Relaxed crystal structures

TlGeCl3 (R3m), relaxed in r2SCAN+rVV10:
{"group": "R3m", "cell": {"a": 7.207, "c": 9.926}, "sites": [["Tl", "3a", 0, 0, 0.97], ["Ge", "3a", 0, 0, 0.5232], ["Cl", "9b", 0.1616, 0.8384, 0.3955]]}

GePH4Cl3 (R3m), relaxed in r2SCAN+rVV10:
{"group": "R3m", "cell": {"a": 7.628, "c": 9.665}, "sites": [["P", "3a", 0, 0, 0.01], ["H", "3a", 0, 0, 0.155], ["H", "9b", 0.9003, 0.0997, 0.9613], ["Ge", "3a", 0, 0, 0.4947], ["Cl", "9b", 0.1517, 0.8483, 0.3641]]}

TlGeCl3 (Pna21), relaxed in r2SCAN+rVV10:
{"group": "Pna2_1", "cell": {"a": 8.162, "b": 6.552, "c": 10.677}, "sites": [["Tl", "4a", 0.1018, 0.9496, 0.28], ["Ge", "4a", 0.9622, 0.5182, 0.0203], ["Cl", "4a", 0.4695, 0.0943, 0.2317], ["Cl", "4a", 0.3345, 0.6682, 0.0737], ["Cl", "4a", 0.7067, 0.3644, 0.9736]]}

TlGeCl3 (Pc), relaxed in r2SCAN+rVV10:
{"group": "Pn", "cell": {"a": 10.701, "b": 8.351, "c": 6.364, "beta": 93.54}, "sites": [["Tl", "2a", 0.28, 0.8537, 0.9496], ["Tl", "2a", 0.7764, 0.6584, 0.0575], ["Ge", "2a", 0.0149, 0.6955, 0.4958], ["Ge", "2a", 0.5208, 0.79, 0.448], ["Cl", "2a", 0.2302, 0.2184, 0.0968], ["Cl", "2a", 0.7274, 0.2989, 0.9186], ["Cl", "2a", 0.0818, 0.0589, 0.6527], ["Cl", "2a", 0.5584, 0.3942, 0.3411], ["Cl", "2a", 0.9798, 0.4291, 0.3684], ["Cl", "2a", 0.4634, 0.0209, 0.6229]]}

TlGeF3 (R3m), relaxed in r2SCAN+rVV10:
{"group": "R3m", "cell": {"a": 6.778, "c": 6.932}, "sites": [["Tl", "3a", 0, 0, 0.955], ["Ge", "3a", 0, 0, 0.4774], ["F", "9b", 0.1279, 0.8721, 0.3187]]}

NH4GeCl3 (Pna21), relaxed in r2SCAN+rVV10:
{"group": "Pna2_1", "cell": {"a": 7.846, "b": 7.112, "c": 10.63}, "sites": [["N", "4a", 0.1146, 0.9593, 0.27], ["H", "4a", 0.2158, 1.0377, 0.2376], ["H", "4a", 0.0456, 0.0359, 0.3333], ["H", "4a", 0.0376, 0.9199, 0.196], ["H", "4a", 0.1618, 0.8416, 0.3147], ["Ge", "4a", 0.9899, 0.5064, -0.0016], ["Cl", "4a", 0.4896, 0.1157, 0.2038], ["Cl", "4a", 0.3595, 0.7044, 0.0547], ["Cl", "4a", 0.7234, 0.3709, 0.9447]]}

NH4TlGe2Cl6 (Pc), relaxed in r2SCAN+rVV10:
{"group": "Pn", "cell": {"a": 10.642, "b": 7.902, "c": 6.937, "beta": 89.6}, "sites": [["Tl", "2a", 0.282, 0.861, 0.952], ["N", "2a", 0.7926, 0.6438, 0.0346], ["H", "2a", 0.7617, 0.547, 0.9482], ["H", "2a", 0.8597, 0.7127, 0.9635], ["H", "2a", 0.7187, 0.7215, 0.0724], ["H", "2a", 0.8326, 0.5919, 0.1558], ["Ge", "2a", 0.0218, 0.7311, 0.5016], ["Ge", "2a", 0.5227, 0.7674, 0.4831], ["Cl", "2a", 0.2314, 0.2383, 0.0925], ["Cl", "2a", 0.7309, 0.2669, 0.8807], ["Cl", "2a", 0.0761, 0.0978, 0.6847], ["Cl", "2a", 0.5777, 0.3981, 0.2963], ["Cl", "2a", 0.97, 0.4665, 0.359], ["Cl", "2a", 0.4753, 0.0306, 0.6294]]}

NH4TlGe2Cl6 (P21), relaxed in r2SCAN+rVV10:
{"group": "P2_1", "cell": {"a": 8.214, "b": 6.344, "c": 11.074, "beta": 89.34}, "sites": [["Tl", "2a", 0.853, 0.945, 0.2711], ["N", "2a", 0.6398, 0.0324, 0.7711], ["H", "2a", 0.5401, 0.9803, 0.7243], ["H", "2a", 0.6897, 0.91, 0.8185], ["H", "2a", 0.7246, 0.0925, 0.711], ["H", "2a", 0.5998, 0.1483, 0.8287], ["Ge", "2a", 0.7608, 0.4832, 1.024], ["Ge", "2a", 0.7416, 0.5136, 0.5245], ["Cl", "2a", 0.0133, 0.614, 0.0766], ["Cl", "2a", 0.4893, 0.3783, 0.5767], ["Cl", "2a", 0.6184, 0.808, 0.0601], ["Cl", "2a", 0.886, 0.192, 0.5613], ["Cl", "2a", 0.7824, 0.5615, 0.8156], ["Cl", "2a", 0.7287, 0.4324, 0.3155]]}

NH4TlGe2Cl6 (P21), relaxed in r2SCAN+rVV10:
{"group": "P2_1", "cell": {"a": 6.178, "b": 10.908, "c": 8.527, "beta": 89.45}, "sites": [["Tl", "2a", 0.9081, 0.28, 0.0865], ["N", "2a", 0.4225, 0.7084, 0.4127], ["H", "2a", 0.492, 0.7312, 0.3065], ["H", "2a", 0.5088, 0.6383, 0.4617], ["H", "2a", 0.4201, 0.783, 0.4864], ["H", "2a", 0.2669, 0.681, 0.3935], ["Ge", "2a", 0.4737, 0.0228, 0.0026], ["Ge", "2a", -0.0304, 0.9532, 0.4978], ["Cl", "2a", 0.3826, 0.2304, 0.943], ["Cl", "2a", 0.8944, 0.7481, 0.5661], ["Cl", "2a", 0.6088, 0.0719, 0.2459], ["Cl", "2a", 0.1088, 0.9038, 0.2548], ["Cl", "2a", 0.8124, 0.0381, 0.8731], ["Cl", "2a", 0.3137, 0.9486, 0.6244]]}

TlGe2PH4Cl6 (P21), relaxed in r2SCAN+rVV10:
{"group": "P2_1", "cell": {"a": 8.262, "b": 6.424, "c": 11.298, "beta": 87.43}, "sites": [["Tl", "2a", 0.8576, 0.95, 0.2627], ["P", "2a", 0.6319, -0.0064, 0.7531], ["H", "2a", 0.7827, 0.019, 0.8028], ["H", "2a", 0.5676, 0.1871, 0.7239], ["H", "2a", 0.5292, 0.8924, 0.8359], ["H", "2a", 0.6473, 0.8721, 0.6508], ["Ge", "2a", 0.7542, 0.4938, 0.0231], ["Ge", "2a", 0.7497, 0.5276, 0.5222], ["Cl", "2a", 0.0061, 0.6293, 0.0636], ["Cl", "2a", 0.4835, 0.4298, 0.5717], ["Cl", "2a", 0.617, 0.8115, 0.0649], ["Cl", "2a", 0.8747, 0.2084, 0.5631], ["Cl", "2a", 0.7761, 0.5538, 0.8179], ["Cl", "2a", 0.7441, 0.4554, 0.3189]]}

NH4Tl3Ge4Cl12 (P1), relaxed in r2SCAN+rVV10:
{"group": "P1", "cell": {"a": 10.675, "b": 8.054, "c": 6.71, "alpha": 89.98, "beta": 89.62, "gamma": 89.44}, "sites": [["Tl", "1a", 0.281, 0.856, 0.951], ["Tl", "1a", 0.7764, 0.1456, 0.4469], ["Tl", "1a", 0.2807, 0.3513, 0.5393], ["N", "1a", 0.788, 0.6457, 0.0433], ["H", "1a", 0.758, 0.5507, 0.9539], ["H", "1a", 0.8582, 0.7089, 0.9735], ["H", "1a", 0.7147, 0.7259, 0.0752], ["H", "1a", 0.8233, 0.5946, 0.1719], ["Ge", "1a", 0.0221, 0.7232, 0.5109], ["Ge", "1a", 0.5173, 0.2824, 0.009], ["Ge", "1a", 0.5216, 0.7801, 0.4834], ["Ge", "1a", 0.0182, 0.2218, 0.9803], ["Cl", "1a", 0.2291, 0.2297, 0.0886], ["Cl", "1a", 0.7314, 0.7752, 0.591], ["Cl", "1a", 0.7282, 0.274, 0.8906], ["Cl", "1a", 0.2324, 0.7236, 0.3957], ["Cl", "1a", 0.0717, 0.091, 0.6741], ["Cl", "1a", 0.5722, 0.91, 0.173], ["Cl", "1a", 0.5713, 0.4133, 0.3126], ["Cl", "1a", 0.0754, 0.5949, 0.8177], ["Cl", "1a", 0.9715, 0.4626, 0.3657], ["Cl", "1a", 0.4681, 0.5379, 0.8537], ["Cl", "1a", 0.4725, 0.0406, 0.6325], ["Cl", "1a", 0.9749, 0.9638, 0.1336]]}

TlGeCl3 (P21/m), relaxed in r2SCAN+rVV10:
{"group": "P2_1/m", "cell": {"a": 5.696, "b": 6.808, "c": 7.41, "beta": 103.89}, "sites": [["Tl", "2e", 0.18, 0.25, 0.2842], ["Ge", "2e", 0.415, 0.25, 0.8833], ["Cl", "2e", 0.8156, 0.25, 0.8591], ["Cl", "4f", 0.2984, 0.5004, 0.6696]]}

TlGeCl3 (P212121), relaxed in r2SCAN+rVV10:
{"group": "P2_12_12_1", "cell": {"a": 8.544, "b": 6.133, "c": 10.801}, "sites": [["Tl", "4a", 0.3343, 0.9098, 0.5365], ["Ge", "4a", 0.249, 0.4658, 0.2799], ["Cl", "4a", 0.1803, 0.3791, 0.4863], ["Cl", "4a", 0.4932, 0.5983, 0.3332], ["Cl", "4a", 0.1244, 0.8098, 0.2923]]}

TlGeCl3 (P212121), relaxed in r2SCAN+rVV10:
{"group": "P2_12_12_1", "cell": {"a": 8.261, "b": 6.233, "c": 10.99}, "sites": [["Tl", "4a", 0.3558, 0.9475, 0.5238], ["Ge", "4a", 0.2575, 0.4849, 0.2707], ["Cl", "4a", 0.5103, 0.6136, 0.3274], ["Cl", "4a", 0.1198, 0.8154, 0.3093], ["Cl", "4a", 0.281, 0.5672, 0.061]]}
